Relaxed structures from a DFT study of the etch step *IrF5 + *F → IrF6(g) (the Ir is an adatom, and takes F from the terrace) on Ir(111) with 1.0 F per nm² on its terrace

They can include metastable forms and reference structures, such as a clean host or a free molecule. Learned potentials proposed many of the starting structures, and made any amorphous part.

A slab (6 F and 65 Ir atoms), relaxed in r2SCAN+rVV10 with the first 32 atoms held:
71
Lattice="10.8437 0 0 -5.4218 9.3909 0 0 0 22.5" pbc="T T F"
Ir 0 1.565 6
Ir 2.711 1.565 6
Ir 5.422 1.565 6
Ir 8.133 1.565 6
Ir -1.355 3.913 6
Ir 1.355 3.913 6
Ir 4.066 3.913 6
Ir 6.777 3.913 6
Ir -2.711 6.261 6
Ir 0 6.261 6
Ir 2.711 6.261 6
Ir 5.422 6.261 6
Ir -4.066 8.608 6
Ir -1.355 8.608 6
Ir 1.355 8.608 6
Ir 4.066 8.608 6
Ir 1.355 0.783 8.213
Ir 4.066 0.783 8.213
Ir 6.777 0.783 8.213
Ir 9.488 0.783 8.213
Ir 0 3.13 8.213
Ir 2.711 3.13 8.213
Ir 5.422 3.13 8.213
Ir 8.133 3.13 8.213
Ir -1.356 5.478 8.213
Ir 1.355 5.478 8.213
Ir 4.066 5.478 8.213
Ir 6.777 5.478 8.213
Ir -2.711 7.826 8.213
Ir 0 7.826 8.213
Ir 2.711 7.826 8.213
Ir 5.422 7.826 8.213
Ir 0.006 0.003 10.373
Ir 2.712 0.005 10.374
Ir 5.415 0.005 10.377
Ir 8.133 0.008 10.372
Ir 6.768 2.348 10.377
Ir -1.361 2.382 10.423
Ir 1.355 2.355 10.385
Ir 4.056 2.368 10.413
Ir -0.004 4.696 10.429
Ir 5.394 4.69 10.408
Ir 8.123 4.696 10.368
Ir -4.043 7.029 10.413
Ir -1.346 7.035 10.418
Ir 1.351 7.046 10.406
Ir 4.065 7.044 10.372
Ir 2.68 4.71 10.465
Ir -0.009 1.543 12.547
Ir 6.741 3.883 12.535
Ir 5.437 6.28 12.547
Ir 4.072 8.624 12.54
Ir 1.36 8.654 12.55
Ir 2.71 1.53 12.554
Ir 5.422 1.547 12.564
Ir 8.126 1.553 12.562
Ir -1.419 3.893 12.589
Ir 1.334 3.86 12.638
Ir 4.088 3.894 12.624
Ir -2.736 6.244 12.594
Ir 0.016 6.314 12.59
Ir 2.749 6.32 12.614
Ir -4.066 8.609 12.559
Ir -1.363 8.628 12.562
F -2.064 5.062 14.288
F 3.766 4.099 14.746
F 0.325 6.164 14.703
F 1.04 3.422 14.785
Ir 2.043 5.131 14.794
F 3.043 6.824 14.858
F 2.015 5.139 16.692

A slab (6 F and 65 Ir atoms), relaxed in r2SCAN+rVV10 with the first 32 atoms held:
71
Lattice="10.8437 0 0 -5.4218 9.3909 0 0 0 22.5" pbc="T T F"
Ir 0 1.565 6
Ir 2.711 1.565 6
Ir 5.422 1.565 6
Ir 8.133 1.565 6
Ir -1.355 3.913 6
Ir 1.355 3.913 6
Ir 4.066 3.913 6
Ir 6.777 3.913 6
Ir -2.711 6.261 6
Ir 0 6.261 6
Ir 2.711 6.261 6
Ir 5.422 6.261 6
Ir -4.066 8.608 6
Ir -1.355 8.608 6
Ir 1.355 8.608 6
Ir 4.066 8.608 6
Ir 1.355 0.783 8.213
Ir 4.066 0.783 8.213
Ir 6.777 0.783 8.213
Ir 9.488 0.783 8.213
Ir 0 3.13 8.213
Ir 2.711 3.13 8.213
Ir 5.422 3.13 8.213
Ir 8.133 3.13 8.213
Ir -1.356 5.478 8.213
Ir 1.355 5.478 8.213
Ir 4.066 5.478 8.213
Ir 6.777 5.478 8.213
Ir -2.711 7.826 8.213
Ir 0 7.826 8.213
Ir 2.711 7.826 8.213
Ir 5.422 7.826 8.213
Ir 5.402 0.011 10.377
Ir 8.123 0.004 10.389
Ir 1.353 2.349 10.383
Ir 9.488 2.345 10.379
Ir 4.053 2.381 10.43
Ir 6.767 2.38 10.418
Ir -2.703 4.691 10.365
Ir 0.002 4.697 10.379
Ir 2.707 4.705 10.411
Ir 5.419 4.697 10.382
Ir -1.389 7.036 10.418
Ir 1.346 7.049 10.389
Ir 6.775 7.044 10.382
Ir 4.042 7.057 10.403
Ir -2.747 9.385 10.43
Ir 5.411 9.389 10.412
Ir -1.307 3.885 12.54
Ir 5.426 6.258 12.466
Ir 0.005 1.575 12.563
Ir 2.704 1.569 12.581
Ir 5.416 1.56 12.571
Ir 8.129 1.567 12.553
Ir 1.35 3.903 12.563
Ir 4.088 3.907 12.629
Ir 6.82 3.899 12.576
Ir -2.678 6.23 12.577
Ir -0.004 6.263 12.553
Ir 2.653 6.262 12.626
Ir -4.051 8.592 12.629
Ir -1.354 8.616 12.571
Ir 1.317 8.631 12.551
Ir 4.037 8.657 12.625
F 7.393 5.129 14.268
F 4.578 4.81 14.711
Ir 4.415 6.844 14.717
F 6.256 7.724 14.71
F 2.522 6.261 14.799
F 3.971 8.774 14.799
F 4.627 6.722 16.591

A slab (6 F and 65 Ir atoms), relaxed in r2SCAN+rVV10 with the first 32 atoms held:
71
Lattice="10.8437 0 0 -5.4218 9.3909 0 0 0 22.5" pbc="T T F"
Ir 0 1.565 6
Ir 2.711 1.565 6
Ir 5.422 1.565 6
Ir 8.133 1.565 6
Ir -1.355 3.913 6
Ir 1.355 3.913 6
Ir 4.066 3.913 6
Ir 6.777 3.913 6
Ir -2.711 6.261 6
Ir 0 6.261 6
Ir 2.711 6.261 6
Ir 5.422 6.261 6
Ir -4.066 8.608 6
Ir -1.355 8.608 6
Ir 1.355 8.608 6
Ir 4.066 8.608 6
Ir 1.355 0.783 8.213
Ir 4.066 0.783 8.213
Ir 6.777 0.783 8.213
Ir 9.488 0.783 8.213
Ir 0 3.13 8.213
Ir 2.711 3.13 8.213
Ir 5.422 3.13 8.213
Ir 8.133 3.13 8.213
Ir -1.356 5.478 8.213
Ir 1.355 5.478 8.213
Ir 4.066 5.478 8.213
Ir 6.777 5.478 8.213
Ir -2.711 7.826 8.213
Ir 0 7.826 8.213
Ir 2.711 7.826 8.213
Ir 5.422 7.826 8.213
Ir 0 0 10.371
Ir 2.709 0.005 10.368
Ir 5.416 0.006 10.375
Ir 8.128 0.002 10.374
Ir 1.356 2.357 10.378
Ir 4.06 2.38 10.413
Ir 6.769 2.354 10.376
Ir 9.482 2.352 10.377
Ir -0.001 4.696 10.414
Ir 5.4 4.708 10.442
Ir 8.123 4.698 10.38
Ir -1.344 7.036 10.407
Ir 1.356 7.046 10.413
Ir 4.077 7.035 10.414
Ir 6.76 7.033 10.4
Ir 2.684 4.721 10.473
Ir 2.714 1.53 12.547
Ir -0.013 1.553 12.542
Ir -4.056 8.633 12.549
Ir 1.344 8.659 12.549
Ir 4.066 8.651 12.54
Ir 5.427 1.557 12.561
Ir 8.13 1.567 12.561
Ir -1.392 3.894 12.554
Ir 1.312 3.855 12.62
Ir 4.084 3.875 12.624
Ir 6.801 3.89 12.56
Ir -2.698 6.262 12.551
Ir -0.038 6.28 12.613
Ir 2.715 6.326 12.635
Ir 5.459 6.277 12.602
Ir -1.364 8.617 12.557
F 5.526 6.271 14.53
F 3.736 4.073 14.716
F 0.252 6.072 14.736
F 2.872 6.846 14.749
F 1.095 3.323 14.849
Ir 1.993 5.073 14.792
F 1.977 5.095 16.688

A molecule (6 F and 1 Ir atoms, net moment 3 μB), relaxed in r2SCAN+rVV10:
7
pbc="F F F"
Ir 0 0 0
F -0.418 1.251 1.289
F -0.418 -1.354 1.18
F 0.418 1.355 -1.18
F -1.747 0.025 -0.591
F 0.418 -1.252 -1.289
F 1.747 -0.025 0.591

A slab (6 F and 65 Ir atoms), relaxed in r2SCAN+rVV10 with the first 32 atoms held:
71
Lattice="10.8437 0 0 -5.4218 9.3909 0 0 0 22.5" pbc="T T F"
Ir 0 1.565 6
Ir 2.711 1.565 6
Ir 5.422 1.565 6
Ir 8.133 1.565 6
Ir -1.355 3.913 6
Ir 1.355 3.913 6
Ir 4.066 3.913 6
Ir 6.777 3.913 6
Ir -2.711 6.261 6
Ir 0 6.261 6
Ir 2.711 6.261 6
Ir 5.422 6.261 6
Ir -4.066 8.608 6
Ir -1.355 8.608 6
Ir 1.355 8.608 6
Ir 4.066 8.608 6
Ir 1.355 0.783 8.213
Ir 4.066 0.783 8.213
Ir 6.777 0.783 8.213
Ir 9.488 0.783 8.213
Ir 0 3.13 8.213
Ir 2.711 3.13 8.213
Ir 5.422 3.13 8.213
Ir 8.133 3.13 8.213
Ir -1.356 5.478 8.213
Ir 1.355 5.478 8.213
Ir 4.066 5.478 8.213
Ir 6.777 5.478 8.213
Ir -2.711 7.826 8.213
Ir 0 7.826 8.213
Ir 2.711 7.826 8.213
Ir 5.422 7.826 8.213
Ir 2.707 0.002 10.379
Ir 5.42 0.006 10.384
Ir 1.348 2.349 10.384
Ir 9.484 2.348 10.39
Ir 4.058 2.375 10.423
Ir 6.773 2.351 10.389
Ir -2.712 4.698 10.389
Ir -0.007 4.708 10.403
Ir 2.703 4.704 10.397
Ir 5.412 4.689 10.403
Ir -1.334 7.036 10.423
Ir 1.361 7.046 10.396
Ir 4.06 7.037 10.398
Ir 6.776 7.041 10.384
Ir 2.719 9.39 10.404
Ir 5.399 9.376 10.425
Ir 1.329 3.864 12.547
Ir 5.478 6.264 12.546
Ir 1.324 8.656 12.545
Ir -0.003 1.564 12.569
Ir 2.704 1.551 12.563
Ir 5.418 1.569 12.569
Ir 8.13 1.579 12.566
Ir -1.369 3.906 12.567
Ir 4.051 3.929 12.607
Ir 6.789 3.907 12.567
Ir -2.707 6.262 12.568
Ir 0.021 6.266 12.607
Ir 2.71 6.26 12.58
Ir -4.052 8.609 12.565
Ir -1.365 8.62 12.564
Ir 4.06 8.588 12.608
F 3.776 4.453 14.573
F 0.61 6.238 14.574
F 3.736 8.095 14.574
Ir 2.707 6.262 15.169
F 1.917 4.864 16.12
F 4.316 6.277 16.116
F 1.893 7.647 16.12

A slab (6 F and 65 Ir atoms), relaxed in r2SCAN+rVV10 with the first 32 atoms held:
71
Lattice="10.8437 0 0 -5.4218 9.3909 0 0 0 22.5" pbc="T T F"
Ir 0 1.565 6
Ir 2.711 1.565 6
Ir 5.422 1.565 6
Ir 8.133 1.565 6
Ir -1.355 3.913 6
Ir 1.355 3.913 6
Ir 4.066 3.913 6
Ir 6.777 3.913 6
Ir -2.711 6.261 6
Ir 0 6.261 6
Ir 2.711 6.261 6
Ir 5.422 6.261 6
Ir -4.066 8.608 6
Ir -1.355 8.608 6
Ir 1.355 8.608 6
Ir 4.066 8.608 6
Ir 1.355 0.783 8.213
Ir 4.066 0.783 8.213
Ir 6.777 0.783 8.213
Ir 9.488 0.783 8.213
Ir 0 3.13 8.213
Ir 2.711 3.13 8.213
Ir 5.422 3.13 8.213
Ir 8.133 3.13 8.213
Ir -1.356 5.478 8.213
Ir 1.355 5.478 8.213
Ir 4.066 5.478 8.213
Ir 6.777 5.478 8.213
Ir -2.711 7.826 8.213
Ir 0 7.826 8.213
Ir 2.711 7.826 8.213
Ir 5.422 7.826 8.213
Ir 2.707 0.005 10.379
Ir 5.419 0.002 10.382
Ir 8.13 0.001 10.389
Ir 10.84 0.002 10.382
Ir 6.773 2.35 10.388
Ir -1.358 2.35 10.389
Ir 1.354 2.362 10.409
Ir 4.062 2.362 10.408
Ir 0.009 4.692 10.408
Ir 2.709 4.696 10.439
Ir 5.408 4.693 10.408
Ir 8.13 4.697 10.381
Ir -1.356 7.043 10.379
Ir 1.362 7.037 10.409
Ir 4.053 7.037 10.409
Ir 6.771 7.044 10.379
Ir -0.012 1.549 12.561
Ir 2.71 1.531 12.556
Ir 5.432 1.55 12.561
Ir 8.132 1.565 12.567
Ir -1.375 3.912 12.56
Ir 1.326 3.896 12.6
Ir 4.097 3.895 12.601
Ir 6.796 3.911 12.561
Ir -2.711 6.263 12.563
Ir -0.031 6.278 12.555
Ir 2.711 6.295 12.6
Ir 5.452 6.279 12.556
Ir -4.064 8.607 12.563
Ir -1.357 8.607 12.563
Ir 1.346 8.625 12.56
Ir 4.074 8.626 12.561
F 1.301 3.881 14.695
F 4.121 3.883 14.697
F 2.711 6.325 14.695
Ir 2.71 4.697 15.854
F 2.709 3.137 16.884
F 1.356 5.477 16.881
F 4.062 5.479 16.882

A slab (6 F and 65 Ir atoms, net moment 1.4 μB), relaxed in r2SCAN+rVV10 with the first 32 atoms held:
71
Lattice="10.8437 0 0 -5.4218 9.3909 0 0 0 22.5" pbc="T T F"
Ir 0 1.565 6
Ir 2.711 1.565 6
Ir 5.422 1.565 6
Ir 8.133 1.565 6
Ir -1.355 3.913 6
Ir 1.355 3.913 6
Ir 4.066 3.913 6
Ir 6.777 3.913 6
Ir -2.711 6.261 6
Ir 0 6.261 6
Ir 2.711 6.261 6
Ir 5.422 6.261 6
Ir -4.066 8.608 6
Ir -1.355 8.608 6
Ir 1.355 8.608 6
Ir 4.066 8.608 6
Ir 1.355 0.783 8.213
Ir 4.066 0.783 8.213
Ir 6.777 0.783 8.213
Ir 9.488 0.783 8.213
Ir 0 3.13 8.213
Ir 2.711 3.13 8.213
Ir 5.422 3.13 8.213
Ir 8.133 3.13 8.213
Ir -1.356 5.478 8.213
Ir 1.355 5.478 8.213
Ir 4.066 5.478 8.213
Ir 6.777 5.478 8.213
Ir -2.711 7.826 8.213
Ir 0 7.826 8.213
Ir 2.711 7.826 8.213
Ir 5.422 7.826 8.213
Ir 2.707 0.005 10.379
Ir 5.419 0.001 10.381
Ir 8.13 0.001 10.389
Ir 10.84 0.002 10.382
Ir 6.773 2.35 10.388
Ir -1.358 2.35 10.389
Ir 1.354 2.361 10.408
Ir 4.062 2.36 10.407
Ir 0.008 4.692 10.409
Ir 2.709 4.697 10.437
Ir 5.408 4.692 10.408
Ir 8.13 4.697 10.381
Ir -1.357 7.044 10.379
Ir 1.362 7.038 10.409
Ir 4.054 7.037 10.409
Ir 6.771 7.044 10.379
Ir 2.711 1.532 12.556
Ir -0.011 1.55 12.56
Ir 5.432 1.551 12.56
Ir 8.132 1.565 12.568
Ir -1.374 3.913 12.561
Ir 1.327 3.898 12.6
Ir 4.096 3.897 12.603
Ir 6.795 3.911 12.561
Ir -2.711 6.263 12.563
Ir -0.03 6.278 12.556
Ir 2.71 6.293 12.599
Ir 5.45 6.277 12.556
Ir -4.064 8.607 12.563
Ir -1.357 8.607 12.563
Ir 1.346 8.625 12.56
Ir 4.074 8.626 12.561
F 1.311 3.852 14.717
F 4.107 3.862 14.727
F 2.72 6.331 14.704
Ir 2.707 4.694 15.86
F 2.704 3.119 16.873
F 1.357 5.472 16.872
F 4.062 5.477 16.87

A slab (6 F and 65 Ir atoms), relaxed in r2SCAN+rVV10 with the first 32 atoms held:
71
Lattice="10.8437 0 0 -5.4218 9.3909 0 0 0 22.5" pbc="T T F"
Ir 0 1.565 6
Ir 2.711 1.565 6
Ir 5.422 1.565 6
Ir 8.133 1.565 6
Ir -1.355 3.913 6
Ir 1.355 3.913 6
Ir 4.066 3.913 6
Ir 6.777 3.913 6
Ir -2.711 6.261 6
Ir 0 6.261 6
Ir 2.711 6.261 6
Ir 5.422 6.261 6
Ir -4.066 8.608 6
Ir -1.355 8.608 6
Ir 1.355 8.608 6
Ir 4.066 8.608 6
Ir 1.355 0.783 8.213
Ir 4.066 0.783 8.213
Ir 6.777 0.783 8.213
Ir 9.488 0.783 8.213
Ir 0 3.13 8.213
Ir 2.711 3.13 8.213
Ir 5.422 3.13 8.213
Ir 8.133 3.13 8.213
Ir -1.356 5.478 8.213
Ir 1.355 5.478 8.213
Ir 4.066 5.478 8.213
Ir 6.777 5.478 8.213
Ir -2.711 7.826 8.213
Ir 0 7.826 8.213
Ir 2.711 7.826 8.213
Ir 5.422 7.826 8.213
Ir 2.707 0.002 10.379
Ir 5.42 0.005 10.384
Ir 8.141 -0.001 10.404
Ir 1.348 2.35 10.385
Ir 9.484 2.348 10.39
Ir 4.058 2.375 10.423
Ir 6.773 2.352 10.389
Ir -2.712 4.698 10.389
Ir -0.006 4.708 10.403
Ir 2.703 4.704 10.397
Ir 5.412 4.689 10.403
Ir -1.334 7.037 10.423
Ir 1.361 7.046 10.396
Ir 4.06 7.037 10.397
Ir 6.776 7.041 10.384
Ir 5.399 9.376 10.425
Ir 1.329 3.865 12.547
Ir 5.477 6.264 12.547
Ir 1.324 8.656 12.546
Ir -0.002 1.564 12.569
Ir 2.703 1.551 12.564
Ir 5.418 1.569 12.568
Ir 8.13 1.579 12.566
Ir -1.369 3.906 12.567
Ir 4.052 3.929 12.607
Ir 6.789 3.907 12.567
Ir -2.707 6.261 12.568
Ir 0.021 6.266 12.607
Ir 2.71 6.261 12.579
Ir -4.052 8.609 12.564
Ir -1.365 8.621 12.564
Ir 4.059 8.588 12.608
F 3.778 4.456 14.573
F 0.609 6.238 14.574
F 3.737 8.095 14.574
Ir 2.708 6.262 15.169
F 1.917 4.862 16.117
F 4.315 6.276 16.118
F 1.893 7.646 16.12
